Relaxed structures: amorphous SiO2/HfO2 with an oxide layer of 75% Lu and 25% Ta

Each slab has the added oxide between SiO2 below and HfO2 above. Learned potentials melted, quenched and relaxed it. DFT then relaxed only its middle, for up to 12 steps.

A slab (Hf24Lu6O110Si24Ta2), relaxed in r2SCAN:
166
Lattice="10.5 0 0 0 10.5 0 0 0 30" pbc="T T F"
O 3.78 10.468 5.488
O 1.109 0.936 5.566
O 6.567 9.819 5.747
O 9.047 0.356 5.777
O 8.426 7.992 5.905
Si 2.573 0.771 6.247
Si 8.095 9.594 6.279
Si 10.237 1.318 6.402
O 10.096 2.97 6.412
O 6.473 6.124 6.404
Si 5.128 10.182 6.412
O 3.135 2.263 6.586
O 8.878 5.301 6.651
Si 7.968 6.648 6.761
O 5.051 3.951 6.931
O 5.435 1.147 7.094
O 4.681 8.892 7.297
Si 4.541 2.48 7.382
Si 9.962 4.317 7.374
Si 5.628 5.337 7.554
O 0.673 5.413 7.653
O 2.347 10.496 7.683
O 8.275 9.634 7.892
O 10.433 0.871 7.956
O 2.32 7.533 8.072
O 4.578 6.407 8.162
O 7.896 7.128 8.33
Si 3.906 7.888 8.311
Si 0.96 6.769 8.547
O 10.276 7.886 8.535
Si 1.273 0.52 8.787
O 9.624 3.639 8.821
O 6.603 4.826 8.753
Si 8.754 8.41 8.843
O 4.354 2.448 8.988
O 1.802 1.94 9.415
O 4.09 8.147 9.914
O 1.133 9.898 9.906
Si 3.125 2.612 10.057
O 1.276 6.437 10.134
Si 6.766 4.925 10.346
O 8.71 9.03 10.316
Si 9.438 3.904 10.411
O 2.815 4.189 10.39
O 8.363 5.12 10.644
O 5.864 6.17 10.859
O 7.074 0.765 10.972
O 6.394 3.465 10.988
Si 5.21 7.642 11.015
O 6.306 8.795 10.965
O 8.865 2.569 11.101
O 0.319 4.222 11.143
Si 1.659 5.114 11.08
Si 7.557 9.743 11.239
O 3.492 1.836 11.438
Si 7.344 2.258 11.566
Lu 1.363 8.75 11.602
O 4.456 7.693 12.423
O 1.55 0.207 12.509
O 1.987 5.744 12.502
Si 2.994 0.952 12.694
O 8.184 9.665 12.707
O 10.352 8.004 12.889
O 4.12 10.284 12.949
O 7.229 2.266 13.173
Si 9.074 8.683 13.65
Si 3.997 8.767 13.554
O 2.423 8.429 13.729
O 5.158 3.773 14.002
O 2.711 1.807 14.051
Si 6.65 3.293 14.306
Lu 1.401 6.611 14.272
O 8.111 7.61 14.336
Lu 0.695 0.871 14.513
O 7.66 4.474 14.652
O 9.697 9.724 14.75
O 10.396 2.7 14.874
O 4.898 8.556 14.854
O 10.102 5.865 15.098
Lu 3.987 2.889 15.429
O 6.331 2.255 15.632
Hf 8.11 6.156 15.677
O 1.998 5.198 15.883
Hf 0.034 4.148 16.076
O 6.159 6.431 16.166
O 4.152 0.893 16.441
O 0.908 0.33 16.532
Ta 5.123 7.876 16.649
O 3.259 7.896 16.869
Lu 9.6 9.682 16.895
Ta 6.013 0.888 16.953
O 8.83 4.552 17.093
O 6.106 9.452 17.115
O 3.866 3.981 17.25
O 8.698 7.669 17.217
O 8.024 0.705 17.428
Si 2.473 4.72 17.438
O 1.253 3.645 17.656
Lu 2.523 0.27 17.904
O 5.54 1.731 18.493
O 4.955 6.889 18.519
O 1.422 9.011 18.53
O 2.313 5.862 18.623
O 9.9 2.467 18.969
Hf 3.052 7.769 18.976
O 4.09 9.559 18.963
Hf 8.862 4.28 19.092
O 10.063 6.004 19.062
O 9.38 9.588 19.085
Hf 8.612 7.519 19.242
Hf 8.504 1.027 19.411
O 7.487 5.73 19.498
O 1.69 0.799 19.846
O 7.523 2.91 19.808
O 6.872 8.107 20.105
Hf 5.706 6.219 20.265
O 6.918 0.494 20.443
Hf 5.679 2.42 20.429
Hf 0.559 9.443 20.358
Hf 5.465 9.582 20.449
Hf 0.786 2.484 20.471
Hf 0.956 5.784 20.487
O 1.943 4.063 20.572
O 1.79 7.67 20.61
O 4.989 4.316 20.72
O 9.885 4.255 20.92
O 4.424 7.742 20.912
O 9.747 7.846 20.916
O 9.861 0.761 20.96
O 4.466 0.857 20.981
O 0.491 2.516 22.556
O 5.744 2.516 22.562
O 0.495 6.012 22.555
O 5.744 6.017 22.563
O 0.494 9.513 22.556
O 5.747 9.513 22.561
O 8.467 6.019 22.749
O 3.219 2.518 22.758
O 8.465 2.517 22.75
O 3.217 6.019 22.757
O 3.216 9.52 22.758
O 8.469 9.517 22.75
Hf 4.333 0.769 23.05
Hf 9.582 0.769 23.038
Hf 4.333 4.27 23.047
Hf 9.581 4.268 23.036
Hf 4.331 7.771 23.049
Hf 9.583 7.768 23.037
Hf 1.746 2.517 24.143
Hf 6.999 2.515 24.144
Hf 1.745 6.016 24.143
Hf 7 6.018 24.144
Hf 1.744 9.517 24.144
Hf 7.001 9.514 24.144
O 0.453 0.767 24.511
O 5.707 0.767 24.519
O 0.452 4.268 24.511
O 5.705 4.27 24.519
O 0.451 7.768 24.511
O 5.705 7.772 24.518
O 2.892 0.768 24.573
O 8.148 0.766 24.566
O 2.893 4.268 24.571
O 8.146 4.268 24.563
O 2.891 7.768 24.572
O 8.148 7.766 24.567

A slab (Hf24Lu6O110Si24Ta2), relaxed in r2SCAN:
166
Lattice="10.5 0 0 0 10.5 0 0 0 29" pbc="T T F"
O 0.8 4.905 5.094
O 2.121 7.28 5.078
O 0.813 2.128 5.44
O 10.127 7.461 5.449
O 3.674 9.359 5.384
O 4.831 1.484 5.488
O 3.021 3.514 5.555
Si 0.868 6.426 5.662
O 6.137 9.443 5.719
Si 1.425 3.586 5.843
O 0.05 10.174 5.853
Si 4.831 10.38 5.962
Si 3.241 7.932 6.05
Si 4.372 2.923 6.244
O 5.405 4.219 6.228
O 4.287 6.705 6.235
Si 9.913 8.779 6.403
O 6.742 6.724 6.471
Si 0.687 0.964 6.59
O 8.355 8.876 6.633
Si 6.857 8.357 6.715
Si 5.452 5.758 6.841
O 2.126 0.716 7.332
O 1.055 6.288 7.281
O 1.073 3.748 7.418
O 2.691 8.242 7.568
O 4.603 10.493 7.554
O 10.264 1.556 7.813
O 4.023 2.496 7.787
O 0.096 8.623 7.865
Si 3.498 0.993 8.185
Si 1.317 7.613 8.171
O 6.269 8.581 8.201
O 5.309 5.519 8.448
Si 0.381 2.865 8.572
O 9.489 3.315 9.378
O 1.575 2.806 9.697
O 3.426 0.703 9.754
O 1.44 7.337 9.762
Si 6.475 8.549 9.786
Si 5.14 5.86 9.993
O 8.007 8.095 10.11
O 3.52 5.779 10.166
O 5.441 7.425 10.327
O 6.228 9.983 10.544
Si 8.853 2.6 10.728
O 6.037 4.858 10.826
Si 2.191 6.355 10.792
O 9.771 1.291 10.901
O 1.181 5.046 11.043
O 7.387 1.85 11.113
Si 1.88 3.505 11.133
Si 3.017 0.123 11.195
O 1.407 0.065 11.309
O 3.42 9.072 11.412
Si 7.055 0.286 11.725
Si 8.436 8.2 11.685
O 3.302 3.694 11.78
O 8.89 3.774 11.847
Si 0.364 1.03 12.04
O 9.725 7.346 12.048
O 8.356 9.812 12.04
O 1.008 2.598 12.196
O 2.486 6.914 12.327
O 3.611 0.931 12.432
O 7.096 7.59 12.441
Lu 6.773 4.098 12.558
Lu 10.148 5.379 12.722
Si 3.224 8.307 12.809
O 6.234 0.491 13.099
O 5.304 5.668 13.331
Si 5.925 7.13 13.407
O 4.702 8.177 13.484
O 0.035 0.802 13.568
Lu 3.486 4.363 13.735
O 8.181 5.46 13.698
O 5.4 3.095 13.847
O 1.279 4.622 13.936
Hf 4.606 1.343 14.073
O 2.421 8.998 14.052
Lu 0.858 2.553 14.492
O 2.967 2.459 14.67
Si 8.152 6.479 14.931
O 6.681 7.283 14.905
O 9.301 7.6 14.975
O 9.428 3.349 15.194
O 4.481 0.261 15.95
Ta 2.498 9.084 15.987
Lu 6.029 8.954 16.21
O 0.924 10.441 16.237
O 8.196 5.579 16.258
Hf 9.83 8.994 16.314
O 4.019 8.166 16.381
O 8.069 9.876 16.361
O 1.26 7.787 16.46
O 7.343 2.073 16.727
Ta 8.514 3.52 16.737
O 9.755 2.148 17.736
O 2.418 4.788 17.849
O 9.483 7.54 17.838
O 6.526 7.577 17.834
O 6.866 4.469 17.876
O 9.624 4.71 18.049
Lu 0.863 6.112 18.034
O 2.641 9.846 17.985
Hf 4.325 0.715 18.059
Hf 7.99 0.722 18.132
O 6.137 10.141 18.092
O 2.714 1.968 18.168
O 9.783 10.081 18.203
Hf 7.895 6.207 18.335
Hf 0.992 0.861 18.373
O 5.272 2.191 18.818
Hf 2.62 3.722 19.419
O 7.965 2.354 19.523
O 1.063 7.664 19.503
Hf 6.24 3.664 19.593
Hf 6.191 8.674 19.599
Hf 9.713 3.458 19.676
O 4.45 7.668 19.694
Hf 2.814 8.705 19.724
Hf 9.7 8.68 19.679
O 0.873 2.352 19.762
O 7.966 7.573 19.942
O 4.431 4.571 20.035
O 0.913 4.898 20.031
O 7.959 10.119 19.99
O 4.335 10.247 19.99
O 7.989 4.948 20.099
O 0.992 10.181 20.07
O 2.7 3.749 21.711
O 9.699 3.745 21.715
O 6.197 3.751 21.713
O 2.699 8.997 21.727
O 6.197 8.998 21.727
O 9.698 8.995 21.725
O 2.7 1.023 21.914
O 6.202 1.024 21.916
O 9.7 1.018 21.919
O 2.699 6.275 21.912
O 6.204 6.275 21.916
O 9.701 6.273 21.912
Hf 0.95 5.161 22.197
Hf 4.45 5.163 22.197
Hf 7.952 5.161 22.2
Hf 0.951 10.409 22.21
Hf 4.45 10.411 22.21
Hf 7.949 10.409 22.212
Hf 2.701 2.5 23.296
Hf 6.2 2.499 23.297
Hf 9.701 2.495 23.299
Hf 2.7 7.742 23.306
Hf 6.202 7.744 23.308
Hf 9.701 7.741 23.306
O 7.95 1.35 23.732
O 0.951 1.351 23.729
O 4.45 1.352 23.727
O 0.953 3.79 23.668
O 4.446 3.791 23.668
O 7.946 3.788 23.669
O 0.949 6.595 23.728
O 4.45 6.596 23.726
O 7.955 6.595 23.73
O 0.95 9.037 23.682
O 4.449 9.037 23.682
O 7.945 9.035 23.683

A slab (Hf24Lu6O110Si24Ta2), relaxed in r2SCAN:
166
Lattice="10.5 0 0 0 10.5 0 0 0 29" pbc="T T F"
O 8.537 1.519 5.128
O 7.318 6.586 5.23
O 7.627 9.33 5.164
O 8.149 4.062 5.403
O 9.685 7.836 5.36
O 0.241 3.421 5.471
O 1.026 5.926 5.634
Si 9.214 2.897 5.787
O 5.529 4.662 5.775
Si 8.112 7.9 5.794
Si 7.677 0.293 5.859
O 2.837 4.144 6.022
Si 7.079 5.138 5.964
Si 0.442 7.311 6.213
O 6.146 0.677 6.292
Si 1.261 4.443 6.272
O 1.574 8.473 6.479
Si 4.309 4.074 6.7
O 4.557 2.524 7.013
O 8.451 0.153 7.276
O 9.367 2.627 7.385
O 7.882 7.853 7.415
Si 5.653 1.527 7.611
O 7.405 5.312 7.556
O 10.353 6.924 7.663
O 3.285 7.091 7.776
O 0.984 4.418 7.891
Si 2.449 8.462 7.862
Si 8.473 1.536 8.145
O 4.376 4.827 8.135
O 7.002 2.208 8.215
O 3.362 9.729 8.21
Si 7.291 6.694 8.404
O 5.745 7.101 8.553
Si 4.351 6.326 8.711
O 5.048 0.845 8.913
Si 0.089 7.523 9.164
O 1.474 8.349 9.152
Si 0.703 4.612 9.433
O 9.009 0.883 9.555
Si 3.973 10.371 9.582
O 9.526 8.623 9.672
O 7.932 6.422 9.866
O 10.041 3.603 9.991
O 0.311 6.115 9.968
O 2.083 4.129 10.138
O 3.888 6.533 10.247
Si 8.81 9.934 10.319
O 2.788 0.587 10.437
O 7.267 9.579 10.542
O 4.752 9.468 10.684
O 6.002 5.609 11.426
Si 7.612 5.983 11.424
Si 6.068 10.084 11.547
Si 9.728 3.678 11.577
O 6.033 1.183 11.678
Si 2.194 3.957 11.735
Si 4.492 6.107 11.668
O 8.443 4.606 11.792
O 9.451 10.127 11.796
Si 2.656 0.998 12.002
O 2.988 2.6 12.094
O 3.256 5.1 12.191
O 0.658 4.135 12.282
O 9.435 2.282 12.371
O 1.136 0.785 12.474
O 8.023 7.039 12.529
Si 10.045 0.778 12.72
O 4.351 6.978 13.039
O 6.06 9.441 13.036
O 3.67 0.367 13.057
Lu 5.362 2.092 13.445
O 5.131 4.285 13.803
Lu 4.22 8.95 13.952
O 9.723 0.607 14.281
O 2.377 4.041 14.356
Ta 3.663 5.362 14.352
O 7.242 2.57 14.523
Lu 8.398 7.202 14.573
O 2.19 6.682 14.8
Lu 9.325 2.741 14.915
O 9.73 5.562 14.871
O 4.348 2.307 15.459
O 6.739 5.985 15.491
O 2.712 9.404 15.452
O 10.184 8.071 15.704
O 1.039 1.811 15.806
Lu 6.109 3.819 15.827
O 4.93 7.982 15.795
Lu 0.702 10.188 15.828
Ta 0.676 6.302 15.856
Hf 2.581 2.978 16.105
O 4.093 5.027 16.158
Si 6.208 7.21 16.446
O 7.572 8.104 16.514
O 0.944 4.64 16.677
O 8.813 3.155 16.869
Hf 3.373 8.764 17.275
O 9.58 10.289 17.496
O 1.693 9.806 17.711
O 0.151 6.713 17.807
O 2.854 6.825 17.84
O 5.7 3.728 17.888
O 5.643 6.674 17.888
O 3.043 3.393 18.037
O 4.809 9.883 17.957
Hf 9.162 8.301 18.06
Hf 9.634 4.674 18.299
Hf 4.107 5.133 18.325
Hf 9.203 1.595 18.419
O 0.308 2.925 18.491
O 8.3 6.289 18.644
O 7.288 1.171 18.803
O 7.585 8.743 19.217
O 8.34 3.491 19.358
Hf 6 10.169 19.477
Hf 6.432 2.993 19.56
Hf 1.502 6.837 19.572
Hf 1.802 3.223 19.707
Hf 6.648 6.897 19.684
Hf 1.35 10.2 19.676
O 2.731 5.144 19.842
O 10.372 8.392 19.826
O 2.492 8.52 19.847
O 2.374 1.358 19.857
O 0.132 5.029 20.01
O 5.463 5.026 20.011
O 10.156 0.996 20.061
O 5.195 1.446 20.134
O 5.281 8.324 20.143
O 1.136 3.149 21.741
O 6.383 3.154 21.721
O 1.135 6.654 21.744
O 6.382 6.658 21.723
O 1.136 10.156 21.743
O 6.381 10.165 21.719
O 3.854 3.156 21.925
O 9.109 3.151 21.929
O 3.852 6.658 21.921
O 9.109 6.654 21.931
O 3.852 10.157 21.923
O 9.108 10.153 21.927
Hf 4.971 1.407 22.204
Hf 10.226 1.402 22.224
Hf 4.97 4.907 22.204
Hf 10.223 4.902 22.226
Hf 4.969 8.409 22.202
Hf 10.225 8.405 22.226
Hf 2.391 3.153 23.323
Hf 7.631 3.152 23.31
Hf 2.391 6.655 23.324
Hf 7.632 6.655 23.311
Hf 2.391 10.155 23.324
Hf 7.632 10.156 23.308
O 1.095 1.407 23.701
O 3.54 1.404 23.741
O 6.339 1.411 23.68
O 8.781 1.401 23.742
O 1.094 4.904 23.7
O 3.538 4.906 23.739
O 6.338 4.909 23.677
O 8.778 4.902 23.741
O 1.095 8.406 23.701
O 3.539 8.405 23.74
O 6.339 8.414 23.673
O 8.779 8.405 23.744

A slab (Hf24Lu6O110Si24Ta2), relaxed in r2SCAN:
166
Lattice="10.5 0 0 0 10.5 0 0 0 29" pbc="T T F"
O 0.289 7.352 5.304
O 8.168 8.371 5.303
O 5.524 9.154 5.434
O 7.539 0.433 5.462
O 8.546 5.795 5.512
O 2.95 8.216 5.509
O 7.878 3.098 5.838
Si 9.219 7.242 5.837
Si 7.068 9.426 5.904
O 3.415 0.221 6.164
O 9.895 1.526 6.231
O 10.325 4.081 6.209
Si 1.636 7.568 6.23
Si 4.06 9.236 6.163
Si 8.265 1.59 6.339
Si 8.732 4.411 6.33
O 1.94 2.366 6.357
Si 0.412 2.685 6.774
O 2.099 6.208 7.003
Si 2.875 1.327 7.208
O 1.203 8.597 7.42
O 9.375 7.399 7.454
O 7.112 9.356 7.536
O 4.313 8.902 7.714
O 7.849 1.303 7.918
O 4.19 2.051 7.854
O 8.316 4.594 7.874
Si 10.303 8.498 8.217
O 9.588 9.929 8.168
O 1.874 0.763 8.398
O 0.317 2.795 8.403
O 5.764 4.244 8.403
O 3.12 4.274 8.428
Si 2.657 5.803 8.478
Si 8.041 10.284 8.504
Si 4.426 3.384 8.757
Si 7.148 4.86 8.931
O 3.954 6.67 8.934
O 7.059 6.456 9.166
Si 4.185 8.256 9.155
Si 1.047 1.759 9.44
O 1.486 5.888 9.602
O 10.427 7.95 9.756
O 5.547 8.445 9.982
O 2.967 8.933 9.972
O 7.714 10.241 10.057
O 4.597 2.907 10.286
O 7.568 4.143 10.309
O 10.486 0.968 10.382
O 2.072 2.427 10.542
Si 6.463 7.197 10.483
Si 0.447 6.636 10.577
O 9.7 5.65 11.077
Si 3.53 2.166 11.245
O 3.741 0.563 11.342
O 7.702 7.905 11.304
O 5.643 6.196 11.369
Si 2.944 9.656 11.42
Si 8.646 4.388 11.467
Si 7.838 9.503 11.479
Si 0.087 0.334 11.873
O 9.393 3.06 11.875
O 1.418 9.923 11.872
O 1.025 7.012 12.051
O 9.312 9.798 12.135
O 6.704 10.08 12.45
O 3.502 8.616 12.506
O 3.849 2.843 12.686
O 7.934 4.944 12.852
Lu 5.574 5.273 13.175
O 0.071 1.097 13.298
O 3.487 5.712 13.399
Lu 9.78 6.313 13.445
Ta 2.599 7.264 13.555
Lu 9.092 2.707 13.94
O 5.049 0.923 13.999
Si 6.332 10.464 13.982
Si 4.421 2.401 14.182
O 8.7 7.868 14.439
O 7.604 0.879 14.52
O 5.59 3.529 14.532
O 10.182 4.486 14.537
O 0.942 7.068 14.612
Lu 9.616 9.9 14.749
O 6.111 9.15 14.883
O 6.074 6.09 15.065
O 3.243 2.367 15.213
O 3.217 7.927 15.178
O 9.794 1.443 15.687
Hf 7.266 7.819 15.868
Lu 1.362 2.048 15.96
O 8.202 3.405 16.003
Ta 6.548 4.5 16.212
O 0.467 9.332 16.326
O 8.29 9.692 16.443
O 7.997 5.87 16.501
Hf 1.692 7.724 16.537
Hf 9.86 4.809 16.565
Hf 7.841 1.24 16.712
O 6.124 2.59 16.945
O 1.221 3.91 16.976
O 10.444 6.607 17.105
O 1.681 0.847 17.553
O 2.611 6.257 17.74
O 6.159 7.866 17.705
O 3.122 8.864 17.707
O 5.751 5.031 17.79
O 6.301 0.388 18.013
Hf 10.225 9.812 18.218
O 9.144 1.107 18.252
Hf 4.887 9.397 18.28
O 9.477 4.606 18.503
Hf 2.284 4.413 18.677
O 3.683 2.928 18.787
O 8.914 8.456 18.807
Hf 5.635 2.125 18.886
O 0.934 8.175 18.86
Hf 9.689 6.652 19.142
Hf 5.902 6.473 19.228
Hf 2.309 1.348 19.314
Hf 2.679 7.364 19.432
O 7.291 2.826 19.501
O 1.127 2.979 19.525
O 4.225 0.426 19.648
Lu 9.398 2.785 19.577
O 4.59 8.119 19.741
O 4.04 5.586 19.806
O 1.041 5.728 19.818
O 7.737 5.996 19.812
O 0.719 0.178 19.873
O 2.502 1.577 21.462
O 5.999 1.574 21.46
O 9.502 1.572 21.46
O 2.495 6.825 21.456
O 6.001 6.823 21.458
O 9.504 6.822 21.458
O 9.501 4.294 21.647
O 6.001 9.547 21.65
O 9.502 9.547 21.649
O 2.5 4.299 21.651
O 6.002 4.297 21.652
O 2.502 9.551 21.652
Hf 0.752 0.167 21.943
Hf 4.252 0.168 21.944
Hf 7.752 0.165 21.942
Hf 0.75 5.417 21.94
Hf 4.251 5.415 21.939
Hf 7.753 5.414 21.94
Hf 2.501 2.832 23.044
Hf 6.001 2.829 23.043
Hf 9.501 2.83 23.042
Hf 2.5 8.079 23.04
Hf 6.001 8.08 23.04
Hf 9.501 8.079 23.041
O 0.751 1.539 23.415
O 4.252 1.54 23.417
O 7.751 1.538 23.412
O 0.751 6.788 23.414
O 4.247 6.79 23.407
O 7.753 6.788 23.41
O 0.749 3.981 23.469
O 4.25 3.981 23.469
O 7.753 3.98 23.47
O 0.75 9.23 23.47
O 4.252 9.23 23.469
O 7.75 9.229 23.469

A slab (Hf24Lu6O110Si24Ta2), relaxed in r2SCAN:
166
Lattice="10.5 0 0 0 10.5 0 0 0 29" pbc="T T F"
O 8.62 4.161 5.119
O 5.714 4.137 5.312
O 0.747 5.16 5.277
O 2.702 7.331 5.405
O 5.277 7.773 5.591
O 3.892 2.138 5.739
O 7.341 6.293 5.728
Si 7.195 4.681 5.79
Si 10.064 4.243 5.939
O 3.81 9.864 5.916
O 3.202 4.806 6.027
Si 2.022 5.938 5.994
Si 4.367 3.67 6.162
Si 3.845 8.242 6.159
O 0.061 2.708 6.288
Si 6.628 7.547 6.445
O 7.486 8.92 6.377
O 9.301 0.423 6.557
Si 3.911 0.792 6.697
Si 8.727 9.537 7.209
O 7.202 4.192 7.328
O 9.757 8.275 7.291
Si 9.943 1.676 7.412
O 9.688 4.899 7.39
O 1.394 6.51 7.377
O 2.667 0.768 7.708
O 5.21 1.019 7.693
O 4.679 3.568 7.751
O 3.847 7.892 7.763
O 6.277 7.185 8.012
Si 0.535 7.675 8.097
Si 8.517 4.153 8.247
O 1.433 8.998 8.341
O 8.979 2.593 8.364
O 0.371 0.977 8.544
Si 1.675 0.043 8.745
Si 5.148 2.332 8.68
O 8.257 10.079 8.659
Si 4.896 7.31 8.87
O 6.488 2.82 9.42
O 4.016 6.001 9.397
O 10.459 7.059 9.521
O 8.944 4.896 9.619
O 4.029 2.103 9.812
O 1.354 5.022 10.141
Si 7.926 0.039 10.17
O 6.287 10.416 10.236
O 2.139 0.106 10.263
Si 10.296 5.599 10.281
O 5.294 8.056 10.256
Si 2.904 5.526 10.552
O 8.122 1.519 10.829
Si 6.963 2.65 10.968
Si 5.586 9.336 11.189
Si 4.076 2.706 11.32
O 3.61 4.235 11.302
O 8.643 9.596 11.289
O 7.555 4.008 11.498
O 2.729 6.756 11.542
Si 2.775 0.21 11.721
O 5.6 2.387 11.842
O 4.141 9.772 11.775
O 9.784 5.426 11.863
O 3.09 1.731 12.162
O 6.476 9.2 12.546
Si 8.483 4.716 12.608
Si 8.046 9.551 12.846
O 1.924 9.908 12.779
Lu 3.183 7.938 13.091
O 7.519 5.845 13.27
O 8.513 0.452 13.608
O 8.78 3.477 13.67
O 8.864 8.448 13.676
O 5.028 6.994 13.862
Lu 0.205 9.61 13.985
Si 6.154 5.822 14.205
O 1.439 7.796 14.173
O 5.534 4.357 14.337
O 0.259 1.239 14.664
Ta 8.844 1.986 14.93
O 2.906 2.645 15.128
O 6.962 1.815 15.483
Lu 5.006 2.819 15.591
O 6.717 6.317 15.671
O 6.725 9.222 15.658
Lu 8.499 7.744 15.822
Ta 1.313 2.313 15.946
O 10.087 3.242 15.935
O 10.276 6.464 15.98
Lu 4.989 7.796 16.014
O 3.221 9.094 16
O 10.406 9.135 15.992
O 3.203 6.321 16.13
Hf 1.513 7.519 16.128
O 8.875 0.892 16.664
Hf 6.852 0.156 16.989
O 1.54 0.878 17.162
O 4.872 1.145 17.197
O 1.68 3.573 17.514
O 5.019 3.847 17.56
Lu 10.07 5.146 17.66
O 8.259 6.507 17.702
O 8.263 3.85 17.808
O 5.102 6.467 17.818
O 5.188 9.173 17.8
O 8.395 9.17 17.762
Hf 10.231 10.136 17.819
Hf 3.36 10.153 17.808
O 1.474 6.177 17.906
O 1.502 8.87 17.895
Hf 3.31 5.335 17.98
Hf 6.742 5.236 18.166
O 6.877 1.394 18.848
O 10.218 1.375 19.003
Hf 5.013 2.415 19.101
O 3.219 1.35 19.176
Hf 1.51 2.539 19.289
Hf 8.517 2.566 19.284
Hf 1.373 7.561 19.431
Hf 8.408 7.805 19.352
Hf 5.092 7.868 19.396
O 3.284 6.637 19.522
O 10.103 6.613 19.482
O 6.624 3.823 19.745
O 10.311 3.806 19.706
O 3.24 3.873 19.651
O 6.756 6.519 19.707
O 3.359 9.19 19.686
O 10.209 9.164 19.709
O 6.754 9.06 19.87
O 1.492 2.723 21.408
O 4.991 2.728 21.406
O 8.499 2.723 21.408
O 1.495 7.972 21.416
O 4.994 7.976 21.413
O 8.503 7.971 21.417
O 1.491 0 21.611
O 4.993 0.002 21.605
O 1.494 5.25 21.609
O 4.995 5.254 21.601
O 8.496 5.251 21.605
O 8.495 10.498 21.61
Hf 3.244 4.14 21.889
Hf 6.744 4.141 21.889
Hf 10.245 4.138 21.894
Hf 3.241 9.388 21.898
Hf 6.743 9.389 21.898
Hf 10.245 9.386 21.902
Hf 1.492 1.477 22.996
Hf 4.992 1.478 22.99
Hf 8.493 1.475 22.994
Hf 1.495 6.723 23
Hf 4.996 6.724 22.995
Hf 8.498 6.722 22.999
O 3.243 0.332 23.42
O 6.741 0.331 23.418
O 10.241 0.329 23.424
O 3.241 2.773 23.364
O 6.741 2.771 23.36
O 10.242 2.771 23.369
O 3.248 5.577 23.417
O 6.745 5.578 23.416
O 10.244 5.576 23.422
O 3.243 8.02 23.372
O 6.746 8.02 23.369
O 10.248 8.018 23.378
